Relaxed surfaces of Al4V2O9 (P-3c1)

Miller indices refer to the conventional cell with roughly a = 4.9 Å, c = 13.4 Å. A slab's termination, or an adsorbate's site, needn't be the most stable one. Unless it was free, the lattice is the bulk crystal's, which may come from another functional.

A (01-12) slab with O2H added as an adsorbate (32 Al, 1 H, 74 O and 16 V atoms, net moment 1 μB), relaxed in r2SCAN+U with the first 36 atoms held:
123
Lattice="4.8732 0 0 0 15.7079 0 0 0 27.5089" pbc="T T F"
O 4.025 1.095 6.07
O 3.143 3.805 6.126
O 3.287 8.953 6.068
O 4.171 11.661 6.131
O 4.043 6.377 6.194
O 3.268 14.23 6.199
V 4.699 2.861 6.4
V 2.614 10.717 6.402
Al 2.56 0.183 6.591
Al 2.542 5.503 6.59
Al 4.752 8.038 6.587
Al 4.769 13.357 6.596
O 1.538 1.719 7.04
O 1.435 6.942 6.999
O 0.901 9.574 7.039
O 1.003 14.795 7.005
O 0.985 4.416 7.109
O 1.454 12.27 7.117
Al 2.372 3.211 7.832
Al 0.012 5.83 7.845
Al 0.068 11.064 7.835
V 0.005 0.635 7.862
V 2.434 8.489 7.859
Al 2.426 13.684 7.852
O 4.058 2.497 8.298
O 3.226 5.079 8.261
O 4.204 7.687 8.325
O 3.256 10.352 8.299
O 4.085 12.934 8.268
O 3.107 15.54 8.33
O 1.613 3.273 9.53
O 0.826 11.128 9.535
O 0.695 5.96 9.586
O 1.742 13.814 9.595
O 0.768 0.723 9.69
O 1.668 8.582 9.684
Al 4.852 2.525 9.993
V 2.432 5.156 9.997
Al 0.023 7.769 10.015
Al 2.461 10.383 9.995
V 0.008 13.009 10.003
Al 2.416 15.621 10.022
O 3.405 1.362 10.694
O 3.978 4.021 10.745
O 3.908 9.215 10.689
O 3.455 6.696 10.782
O 3.336 11.882 10.751
O 3.855 14.553 10.791
Al 4.846 0.259 11.448
V 2.397 2.853 11.446
Al 4.867 5.515 11.437
Al 2.469 8.118 11.44
Al 2.445 13.376 11.45
V 0.039 10.71 11.451
O 0.816 7.307 11.727
O 1.626 15.167 11.743
O 0.663 2.08 11.83
O 1.778 9.942 11.82
O 1.669 4.724 11.855
O 0.771 12.586 11.862
O 4.182 0.381 13.186
O 4.109 5.557 13.152
O 3.125 8.242 13.17
O 3.211 13.422 13.167
O 3.209 2.979 13.285
O 4.097 10.846 13.283
V 0.039 7.444 13.537
Al 4.847 2.163 13.575
Al 2.457 4.775 13.575
Al 2.458 10.025 13.57
Al 4.864 12.629 13.588
V 2.415 15.295 13.564
O 0.956 3.604 14.224
O 1.476 11.47 14.217
O 1.434 1.096 14.337
O 1.606 6.275 14.256
O 0.991 8.956 14.297
O 0.847 14.139 14.267
Al 2.432 2.528 14.998
V 0.02 5.119 14.984
Al 2.465 7.761 14.977
Al 4.872 10.374 14.996
V 2.423 12.97 14.985
Al 4.865 15.612 15.014
O 4.064 1.701 15.341
O 3.225 9.554 15.32
O 3.089 4.313 15.402
O 4.129 7.006 15.385
O 4.215 12.166 15.419
O 3.223 14.847 15.454
O 1.724 2.635 16.704
O 1.701 7.794 16.663
O 0.694 10.443 16.676
O 1.675 13.042 16.748
O 0.795 15.641 16.712
O 0.733 5.202 16.777
Al 2.405 4.474 17.107
Al 0.03 7.083 17.092
V 4.836 1.8 17.155
V 2.51 9.611 17.171
Al 0.011 12.269 17.152
Al 2.48 14.907 17.173
O 3.408 5.931 17.731
O 3.9 13.694 17.902
O 3.313 0.702 17.96
O 3.832 3.35 18.014
O 4.056 8.506 17.953
O 3.459 11.15 18.008
Al 2.296 2.252 18.417
Al 0.192 10.034 18.397
Al 2.354 12.604 18.411
Al 0.003 4.818 18.552
V 0.166 15.264 18.607
V 2.383 7.271 18.719
O 0.801 6.527 18.816
O 0.867 11.706 18.815
O 0.829 1.349 18.936
O 1.609 3.977 18.878
O 1.673 9.083 18.882
O 1.723 14.315 18.866
H 2.742 4.707 19.794
O 3.61 5.153 20.114
O 3.243 6.585 20.185

A (01-12) slab (32 Al, 72 O and 16 V atoms), relaxed in r2SCAN+U with the first 36 atoms held:
120
Lattice="4.8732 0 0 0 15.7079 0 0 0 27.5089" pbc="T T F"
O 4.025 1.095 6.07
O 3.143 3.805 6.126
O 3.287 8.953 6.068
O 4.171 11.661 6.131
O 4.043 6.377 6.194
O 3.268 14.23 6.199
V 4.699 2.861 6.4
V 2.614 10.717 6.402
Al 2.56 0.183 6.591
Al 2.542 5.503 6.59
Al 4.752 8.038 6.587
Al 4.769 13.357 6.596
O 1.538 1.719 7.04
O 1.435 6.942 6.999
O 0.901 9.574 7.039
O 1.003 14.795 7.005
O 0.985 4.416 7.109
O 1.454 12.27 7.117
Al 2.372 3.211 7.832
Al 0.012 5.83 7.845
Al 0.068 11.064 7.835
V 0.005 0.635 7.862
V 2.434 8.489 7.859
Al 2.426 13.684 7.852
O 4.058 2.497 8.298
O 3.226 5.079 8.261
O 4.204 7.687 8.325
O 3.256 10.352 8.299
O 4.085 12.934 8.268
O 3.107 15.54 8.33
O 1.613 3.273 9.53
O 0.826 11.128 9.535
O 0.695 5.96 9.586
O 1.742 13.814 9.595
O 0.768 0.723 9.69
O 1.668 8.582 9.684
Al 4.852 2.527 9.994
V 2.431 5.155 9.998
Al 0.021 7.769 10.017
Al 2.46 10.381 9.995
V 0.007 13.009 10.003
Al 2.417 15.623 10.021
O 3.406 1.363 10.693
O 3.978 4.025 10.747
O 3.905 9.216 10.691
O 3.454 6.697 10.783
O 3.334 11.878 10.75
O 3.857 14.551 10.788
Al 4.848 0.259 11.444
V 2.399 2.856 11.447
Al 4.868 5.521 11.44
Al 2.463 8.113 11.441
V 0.038 10.708 11.45
Al 2.444 13.374 11.445
O 0.811 7.309 11.732
O 1.627 15.164 11.738
O 0.664 2.083 11.826
O 1.775 9.934 11.826
O 1.667 4.727 11.857
O 0.772 12.58 11.861
O 4.185 0.38 13.178
O 4.1 5.562 13.157
O 3.127 8.232 13.176
O 3.213 13.416 13.161
O 3.214 2.985 13.284
O 4.097 10.837 13.285
Al 4.854 2.165 13.573
Al 2.448 4.772 13.582
V 0.02 7.439 13.553
Al 2.457 10.018 13.573
Al 4.864 12.626 13.585
V 2.418 15.294 13.556
O 0.962 3.61 14.219
O 1.476 11.463 14.221
O 1.442 1.095 14.319
O 1.592 6.283 14.255
O 0.996 8.947 14.318
O 0.846 14.137 14.258
Al 2.444 2.522 14.995
V 0.016 5.123 14.975
Al 2.444 7.759 15.002
Al 4.867 10.374 14.996
V 2.421 12.976 14.976
Al 4.867 15.614 15.003
O 4.079 1.696 15.327
O 3.233 9.549 15.326
O 3.096 4.311 15.414
O 4.087 6.995 15.441
O 4.216 12.164 15.416
O 3.224 14.849 15.442
O 1.742 2.59 16.68
O 0.766 5.195 16.733
O 1.641 7.779 16.699
O 0.696 10.443 16.68
O 1.671 13.048 16.734
O 0.796 15.633 16.701
V 4.853 1.788 17.146
Al 2.44 4.453 17.147
V 2.458 9.642 17.146
Al 4.871 12.308 17.148
Al 4.825 7.065 17.164
Al 2.485 14.919 17.165
O 3.419 5.865 17.881
O 3.891 13.719 17.883
O 3.32 0.701 17.956
O 3.855 3.333 18.005
O 3.991 8.555 17.956
O 3.456 11.186 18.006
Al 2.298 2.243 18.413
Al 0.091 4.771 18.403
Al 0.138 10.098 18.414
Al 2.346 12.625 18.404
V 2.268 7.414 18.599
V 0.168 15.268 18.6
O 1.595 3.907 18.803
O 0.843 11.761 18.804
O 0.837 1.326 18.937
O 0.709 6.471 18.861
O 1.6 9.179 18.938
O 1.728 14.325 18.861
